Relaxed structures: amorphous B70Si24Sr6 oxide

A learned potential made each cell by melting and quenching, and DFT then relaxed it at 0 K.

A cell of the glass, with its volume free (B26O59Si9Sr2), relaxed in r2SCAN+rVV10:
96
Lattice="10.7603 0 0 0 10.7603 0 0 0 10.7603" pbc="T T T"
B 6.162 6.216 0.117
B 0.533 1.604 0.201
O 5.765 7.494 0.237
O 3.163 8.114 0.369
O 6.819 0.623 0.491
O 0.846 6.841 0.561
O 6.838 5.644 1.206
O 1.143 1.073 1.286
Sr 9.056 7.361 1.413
B 7.541 0.053 1.506
O 3.04 2.495 1.701
O 4.863 4.441 1.695
B 0.838 6.133 1.809
O 7.39 9.48 1.796
B 6.212 4.629 1.886
O 8.498 0.808 2.124
B 1.994 1.713 2.143
O 10.464 5.679 2.276
O 2.074 6.085 2.471
O 10.432 8.962 2.454
Si 3.962 3.442 2.636
O 6.935 3.815 2.703
B 6.498 8.836 2.699
O 5.285 9.138 2.998
B 8.461 1.69 3.147
B 0.691 9.204 3.141
O 7.287 7.769 3.334
B 6.39 2.73 3.388
O 1.827 1.554 3.478
O 9.57 2.408 3.452
O 5.04 2.571 3.506
B 2.536 5.575 3.627
O 3.111 4.326 3.687
O 1.724 9.406 3.832
O 7.259 1.799 3.851
B 9.855 3.34 4.428
B 7.489 7.936 4.666
O 2.633 6.361 4.768
Sr 3.75 8.774 4.792
Si 1.312 2.005 4.92
O 0.374 3.332 4.904
O 8.903 4.129 4.99
O 8.678 7.677 5.259
O 6.416 8.434 5.418
O 0.485 0.808 5.598
O 10.099 9.525 5.599
O 2.61 2.374 5.8
B 2.81 6.091 6.137
B 9.482 8.411 6.094
B 8.482 4.423 6.247
B 6.455 9.495 6.274
B 0.067 10.478 6.272
O 5.281 10.181 6.435
O 7.208 4.027 6.558
O 4.65 3.751 6.717
O 2.356 4.918 6.682
O 6.131 1.579 6.842
O 3.443 7.079 6.804
Si 3.063 3.492 6.881
O 7.617 9.831 6.903
B 5.162 0.649 7.085
Si 6.051 3.155 7.232
O 9.225 5.129 7.156
O 9.728 7.931 7.352
O 0.278 10.368 7.623
O 2.524 9.057 7.663
O 4.075 0.875 7.837
B 3.169 7.762 8.089
O 2.709 2.771 8.315
O 8.772 0.893 8.43
B 2.978 1.424 8.441
Si 7.908 10.317 8.429
O 10.349 2.588 8.582
B 9.198 7.955 8.592
Si 1.516 9.915 8.575
O 6.177 3.299 8.843
Si 9.357 5.258 8.766
O 4.426 8.094 8.786
O 2.274 6.98 8.947
O 2.142 0.586 9.115
B 9.838 1.421 9.09
O 6.456 10.56 9.075
O 8.617 9.053 9.176
O 0.029 4.762 9.319
O 9.173 6.794 9.327
B 6.799 4.387 9.383
B 0.217 3.425 9.493
O 8.163 4.418 9.484
O 6.033 5.465 9.755
O 1.003 9.044 9.85
O 10.314 0.903 10.269
Si 1.802 7.673 10.335
Si 4.552 8.408 10.358
B 6.049 10.633 10.387
O 0.791 2.917 10.615
O 4.96 9.94 10.755

A cell of the glass, with its volume free (B26O60Si9Sr3), relaxed in r2SCAN+rVV10:
98
Lattice="11.1124 0 0 0 11.1124 0 0 0 11.1124" pbc="T T T"
O 6.596 1.431 0.019
O 1.276 8.173 0.023
O 3.89 0.826 0.209
B 7.48 2.438 0.29
O 1.257 3.657 0.407
O 8.79 6.279 0.414
Sr 3.099 6.67 0.377
O 7.838 10.574 0.402
O 10.497 2.169 0.464
O 9.957 9 0.531
B 6.704 0.178 0.588
O 11.064 5.669 0.644
B 0.668 2.529 0.871
Si 0.446 9.151 0.944
O 0.871 10.729 0.872
Si 7.308 6.77 1.021
B 9.771 5.525 1.07
B 4.372 0.125 1.296
Si 8.629 9.527 1.375
O 5.685 10.852 1.402
O 7.311 3.124 1.467
O 7.639 8.225 1.641
O 1.298 1.761 1.798
O 4.198 8.102 1.841
B 1.042 0.436 1.954
O 9.406 4.645 2.046
O 6.995 5.674 2.194
O 3.505 10.928 2.292
Si 7.848 4.307 2.43
O 0.51 8.802 2.563
O 9.028 10.169 2.757
B 3.476 8.063 2.924
O 2.674 6.9 3.145
O 0.863 11.084 3.25
B 0.434 9.809 3.468
B 3.719 10.391 3.536
O 7.693 3.823 3.943
O 1.059 5.373 3.892
O 3.383 9.114 3.869
B 2.008 6.332 4.177
O 4.193 0.146 4.502
O 10.59 3.776 4.668
B 0.745 4.319 4.69
Sr 8.357 9.222 4.721
O 11.02 9.533 4.719
B 7.759 3.042 5.044
O 8.874 2.313 5.403
B 10.183 2.691 5.415
O 9.034 7.019 5.367
O 1.689 3.807 5.549
O 2.231 6.684 5.48
O 5.947 10.036 5.591
B 4.955 11.046 5.584
O 6.664 2.889 5.848
B 0.165 9.862 5.995
O 11.058 2.014 6.246
B 9.718 6.754 6.385
B 5.874 3.738 6.569
O 1.403 9.973 6.551
O 4.883 0.667 6.723
Si 1.308 2.768 6.749
O 6.223 5.032 6.759
B 6.046 9.436 6.836
O 10.103 9.894 6.772
Si 2.861 6.574 6.944
O 4.465 6.609 6.854
O 2.527 1.757 7.005
O 4.723 3.263 7.148
O 7.318 9.091 7.224
O 10.399 6.592 7.434
Si 4.068 1.832 7.495
B 5.531 5.995 7.486
O 4.945 9.225 7.556
O 2.526 5.255 7.799
O 2.174 7.766 7.808
Si 1.71 9.284 8.004
O 0.978 3.542 8.146
B 10.149 9.509 8.086
B 7.733 8.814 8.53
B 1.562 4.698 8.586
O 5.983 6.311 8.703
O 0.239 9.35 8.735
O 9.064 9.106 8.796
O 2.853 9.957 8.9
O 4.113 1.655 9.103
Si 4.397 9.42 9.072
O 7.01 8.302 9.511
B 5.929 7.305 9.746
O 5.128 10.696 9.733
O 1.271 5.292 9.79
Sr 10.5 7.134 9.835
O 4.583 8.004 9.815
B 4.394 0.729 10.061
O 10.346 4.089 10.188
O 8.454 2.733 10.507
B 9.777 2.992 10.738
B 0.445 4.6 10.822
O 6.143 6.677 11.035

A cell of the glass, with its volume free (B28O62Si9Sr2), relaxed in r2SCAN+rVV10:
101
Lattice="10.8231 0 0 0 10.8231 0 0 0 10.8231" pbc="T T T"
B 8.316 8.705 0.038
B 2.205 2.483 0.2
O 5.588 6.703 0.186
B 4.788 5.606 0.401
O 1.288 8.605 0.448
B 3.921 0.571 0.51
B 8.925 2.55 0.631
O 2.114 3.8 0.6
O 3.222 1.785 0.771
O 9.282 3.845 0.973
O 2.131 6.277 1.222
O 7.688 8.494 1.217
O 4.81 4.784 1.437
O 8.176 1.803 1.498
O 4.031 10.606 1.636
Si 1.55 7.688 1.747
B 10.351 3.913 1.794
O 0.195 2.725 2.112
O 8.837 6.346 2.265
O 10.804 5.048 2.366
B 10.177 6.277 2.371
O 0.125 7.394 2.497
Si 7.81 7.563 2.527
O 2.481 8.484 2.739
B 4.273 0.19 2.901
Sr 3.412 3.711 2.858
O 5.097 1.321 3.03
O 6.384 6.966 3.008
Si 8.203 1.425 3.062
O 7.916 10.664 3.193
B 0.047 2.183 3.363
O 9.66 1.695 3.74
O 8.391 8.447 3.797
B 5.749 1.984 4.034
O 7.098 2.196 3.97
O 3.763 10.41 4.001
B 6.367 6.105 4.076
B 8.26 9.746 4.123
O 1.169 2.203 4.159
Si 2.824 9.067 4.223
O 5.128 5.58 4.474
O 2.518 5.523 4.684
O 7.517 5.806 4.702
O 3.889 7.93 4.759
O 4.99 2.599 4.987
Si 3.905 6.381 5.134
O 1.569 9.273 5.155
O 8.576 10.096 5.446
B 1.105 2.32 5.545
O 0.322 4.882 5.504
B 1.419 5.654 5.544
B 8.051 5.812 6.016
O 10.721 2.143 6.113
O 2.27 2.635 6.161
O 9.394 6.401 6.168
O 6.398 10.654 6.228
O 8.722 4.351 6.268
Sr 10.504 8.563 6.386
B 10.064 5.155 6.492
B 7.697 10.399 6.474
Si 5.221 2.716 6.616
O 1.521 6.631 6.555
B 8.061 3.28 6.837
O 3.874 6.316 6.752
O 6.706 3.265 6.862
O 7.089 6.098 7.01
B 2.728 3.462 7.163
O 4.074 3.671 7.228
B 2.734 6.86 7.248
B 5.459 0.055 7.286
O 4.919 1.299 7.313
B 10.068 1.872 7.264
O 8.765 2.258 7.4
O 8.196 10.406 7.765
O 10.484 4.965 7.852
B 6.966 7.098 7.909
O 7.932 8.125 7.879
O 1.921 4.131 8.017
O 10.691 1.125 8.214
O 5.192 9.916 8.158
O 2.741 7.623 8.336
B 0.843 4.857 8.492
B 7.878 9.322 8.552
B 2.153 8.802 8.694
O 5.938 7.185 8.754
O 0.711 8.809 8.76
O 2.854 9.874 8.987
B 4.322 9.874 9.364
O 1.05 5.478 9.71
Si 10.704 1.236 9.822
B 5.364 7.575 9.949
O 7.7 9.444 9.891
O 4.427 0.29 10.144
O 4.649 8.696 10.133
O 1.263 1.959 10.204
O 3.769 5.469 10.187
O 9.392 2.047 10.291
Si 0.123 9.052 10.277
O 10.622 10.61 10.507
O 9.592 8.227 10.602
Si 2.292 5.29 10.76

A cell of the glass, with its volume free (B26O59Si9Sr2), relaxed in r2SCAN+rVV10:
96
Lattice="10.632 0 0 0 10.632 0 0 0 10.632" pbc="T T T"
B 2.208 6.422 0.123
B 6.71 9.851 0.104
Sr 0.192 9.768 0.156
B 3.096 8.608 0.427
O 6.649 6.181 0.544
O 2.935 9.98 0.47
O 9.314 3.555 0.725
B 6.742 7.513 0.84
O 9.809 7.869 0.999
O 4.175 7.976 0.979
O 2.938 5.986 1.203
O 6.975 10.567 1.196
B 3.962 6.772 1.652
Si 3.112 0.174 1.905
B 9.901 3.822 1.926
O 3.53 1.753 2.033
B 9.244 8.246 2.126
O 10.326 5.109 2.168
O 6.632 7.811 2.172
O 1.558 0.021 2.378
O 8.846 9.555 2.379
B 7.765 10.55 2.392
O 8.363 1.242 2.564
O 4.359 10.031 2.564
O 4.753 6.423 2.702
O 10.107 2.84 2.845
B 9.582 1.572 3.036
B 5.938 7.036 3.047
B 4.164 2.219 3.185
O 9.216 7.378 3.267
Si 10.342 6.191 3.352
O 1.172 6.897 3.49
O 4.026 3.51 3.583
O 6.89 10.249 3.616
B 0.958 0.007 3.722
O 10.307 0.669 3.786
Si 5.309 10.476 3.801
B 1.561 8.153 3.868
O 4.958 1.425 3.988
O 2.916 8.37 4.028
O 0.666 9.17 4.027
O 6.453 6.906 4.298
O 1.894 0.535 4.692
O 10.009 5.401 4.735
B 4.321 3.931 4.852
Sr 8.953 9.5 4.947
O 4.765 9.552 5.039
O 5.504 4.567 5.136
B 3.605 8.84 5.116
Si 6.283 5.908 5.552
O 3.432 3.666 5.873
B 1.616 0.479 6.009
O 7.761 5.575 6.12
Si 9.356 5.831 6.129
O 2.7 5.856 6.224
O 9.689 7.413 6.44
O 3.092 8.523 6.356
O 0.397 0.001 6.5
O 8.221 0.735 6.583
O 5.429 6.76 6.638
B 2.804 4.557 6.677
O 2.625 0.758 6.902
O 10.074 2.782 6.982
Si 2.665 7.192 7.152
O 5.872 1.001 7.352
B 7.179 1.285 7.381
O 10.063 5.113 7.378
B 10.558 7.922 7.415
Si 9.25 1.558 7.653
O 1.157 7.402 7.657
B 10.152 3.858 7.847
O 2.322 4.196 7.916
B 5.067 6.514 7.936
B 0.267 10.265 7.921
O 10.117 9.036 8.044
B 2.682 10.614 8.031
O 7.818 2.105 8.311
O 3.794 6.902 8.333
O 1.544 10.115 8.596
O 3.888 10.305 8.574
O 10.102 0.641 8.654
O 5.913 5.82 8.718
Si 5.14 0.658 8.786
O 10.192 3.597 9.195
B 2.553 4.597 9.216
O 4.53 1.987 9.474
O 8.2 4.78 9.611
O 6.234 10.5 9.626
O 1.751 5.564 9.799
B 4.681 3.269 9.889
O 3.607 4.116 9.914
Si 6.668 5.13 9.965
B 9.229 4.02 10.088
O 5.892 3.751 10.303
O 6.912 8.485 10.544
O 2.05 7.819 10.595

A cell of the glass, with its volume free (B26O59Si9Sr2), relaxed in r2SCAN+rVV10:
96
Lattice="10.9631 0 0 0 10.9631 0 0 0 10.9631" pbc="T T T"
O 7.664 4.282 0.099
Si 0.54 8.044 0.369
B 0.869 1.211 0.881
O 0.458 6.612 1.085
O 6.598 2.197 1.416
Si 7.524 3.519 1.493
O 0.786 9.203 1.5
Sr 3.345 9.803 1.536
O 6.227 10.781 1.455
O 2.052 1.01 1.586
O 10.684 1.339 1.564
B 9.371 1.671 1.739
O 8.449 0.675 1.853
O 9.039 2.999 1.852
B 6.986 0.965 2.039
O 2.252 5.355 1.96
B 1.038 5.967 2.162
O 4.622 7.831 2.197
O 9.492 8.71 2.217
O 3.117 2.891 2.448
B 10.647 9.263 2.401
O 6.885 4.52 2.599
B 2.203 1.902 2.704
Si 3.091 4.413 3.009
B 5.544 8.084 2.98
O 4.611 4.931 3.126
B 5.772 4.243 3.363
O 0.418 5.936 3.391
O 6.792 0.963 3.513
O 10.892 10.041 3.54
O 1.487 1.757 3.785
O 6.398 8.486 3.86
O 2.18 9.388 3.878
Sr 8.464 10.009 3.995
O 5.791 3.292 4.345
B 1.059 10.125 4.277
O 2.256 4.434 4.394
O 10.439 3.829 4.504
Si 6.881 2.127 4.647
Si 0.707 4.848 4.612
O 4.362 9.512 4.644
B 9.703 2.69 4.695
O 10.277 1.471 4.807
O 8.333 2.816 4.758
B 3.095 9.13 4.895
B 0.79 1.377 5.017
B 5.611 8.991 5.164
O 1.149 10.945 5.332
O 6.454 10.043 5.69
O 5.407 7.819 5.918
O 0.289 8.155 5.954
O 2.682 8.515 6.043
O 6.527 1.421 6.069
O 1.253 2.192 6.11
O 0.67 5.432 6.117
O 8.879 8.351 6.184
B 6.099 0.183 6.437
B 10.067 7.677 6.453
B 1.5 8.137 6.611
B 5.963 7.391 7.047
B 10.731 5.437 7.141
B 1.304 1.606 7.311
O 9.945 6.566 7.254
B 8.195 8.569 7.402
O 5.338 0.045 7.559
O 5.53 6.238 7.634
O 6.975 8.092 7.7
O 0.156 1.162 7.947
O 1.536 7.807 7.945
O 2.511 1.439 7.974
O 10.634 4.368 7.991
O 8.913 9.268 8.311
B 2.878 0.395 8.738
B 9.646 3.88 8.818
O 8.438 4.505 8.843
O 2.16 10.183 8.777
B 5.274 0.288 8.898
B 5.756 5.923 8.938
O 4.003 8.238 8.958
Si 2.435 8.608 9.026
O 6.146 4.673 9.29
O 4.048 0.454 9.483
Si 10.627 1.326 9.46
O 9.842 2.744 9.569
O 6.386 0.21 9.696
B 7.412 4.447 9.754
O 9.695 0.103 9.948
O 5.668 6.879 9.941
B 4.995 8.049 9.888
Si 9.206 9.529 9.879
O 10.328 8.437 10.308
O 0.947 1.296 10.486
O 1.976 8.191 10.531
O 5.255 9.075 10.775
O 7.886 9.35 10.782
Si 6.5 10.141 10.959

A cell of the glass, with its volume free (B26O60Si9Sr3), relaxed in r2SCAN+rVV10:
98
Lattice="10.9659 0 0 0 10.9659 0 0 0 10.9659" pbc="T T T"
B 7.696 2.821 0.13
Sr 1.248 7.305 0.058
B 1.384 0.761 0.291
Si 8.866 7.178 0.251
B 5.417 2.565 0.521
O 9.07 5.586 0.535
O 6.694 2.111 0.798
O 5.481 6.39 0.845
O 8.788 3.244 0.864
O 4.368 2.089 1.284
B 8.634 4.55 1.285
O 4.373 8.425 1.387
O 1.251 0.729 1.66
B 4.743 7.148 1.704
O 8.594 7.949 1.661
O 2.142 8.963 1.82
O 10.81 9.237 1.923
O 0.752 6.269 1.995
B 3.47 9.263 1.978
B 3.715 2.867 2.199
O 7.802 4.804 2.351
O 8.548 10.543 2.417
Si 9.298 9.109 2.521
B 1.038 9.416 2.545
O 6.18 10.478 2.476
O 3.793 10.413 2.623
O 2.481 2.572 2.657
O 4.376 3.978 2.674
B 1.679 1.474 2.751
B 4.995 0.018 2.931
B 7.377 0.097 2.853
O 4.32 6.633 2.899
Si 0.522 5.855 3.481
O 10.38 4.645 3.63
B 7.484 4.843 3.643
Si 4.672 5.224 3.622
O 4.965 1.076 3.814
O 7.347 1.149 3.753
O 1.141 9.746 3.859
O 1.254 1.141 4.002
O 1.918 5.301 4.142
O 6.236 5.25 4.054
O 9.334 8.723 4.086
B 6.15 1.577 4.286
O 0.003 7.029 4.498
B 0.954 10.906 4.602
O 8.282 4.561 4.72
B 9.671 4.504 4.782
B 10.295 8.139 4.895
O 4.016 5.193 5.126
B 2.638 5.334 5.265
O 6.145 2.427 5.369
O 0.548 10.861 5.879
O 10.232 4.37 6.003
O 10.479 8.65 6.146
B 6.689 1.812 6.49
O 2.111 5.562 6.503
B 10.596 10.046 6.619
Sr 6.575 5.387 6.713
O 9.274 10.697 6.691
O 7.974 2.084 6.852
O 5.976 0.776 7.046
B 9.645 4.842 7.193
O 8.865 5.921 7.246
O 6.447 7.757 7.306
O 3.761 8.261 7.479
Si 8.805 0.925 7.669
B 2.734 5.637 7.702
O 3.772 4.852 8.071
Sr 8.869 8.174 8.105
Si 5.275 8.423 8.139
O 10.958 9.843 8.076
B 6.409 10.956 8.093
O 5.686 3.481 8.176
O 2.07 0.485 8.341
B 4.317 3.597 8.252
O 9.896 4.057 8.296
B 10.599 2.91 8.401
B 2.757 7.959 8.351
O 10.006 1.658 8.471
O 3.561 2.52 8.515
O 0.999 2.996 8.498
O 5.596 9.967 8.537
O 7.675 0.168 8.627
O 2.324 6.661 8.563
Si 2.143 1.964 8.98
Si 1.236 10.233 8.982
O 2.167 8.894 9.166
B 6.213 3.869 9.548
O 6.318 5.327 9.472
O 5.01 7.642 9.566
O 7.481 3.257 9.833
Si 6.06 6.661 10.306
O 10.029 7.723 10.285
O 7.486 7.437 10.359
O 5.189 3.496 10.534
O 0.913 10.638 10.542
O 1.975 1.812 10.607
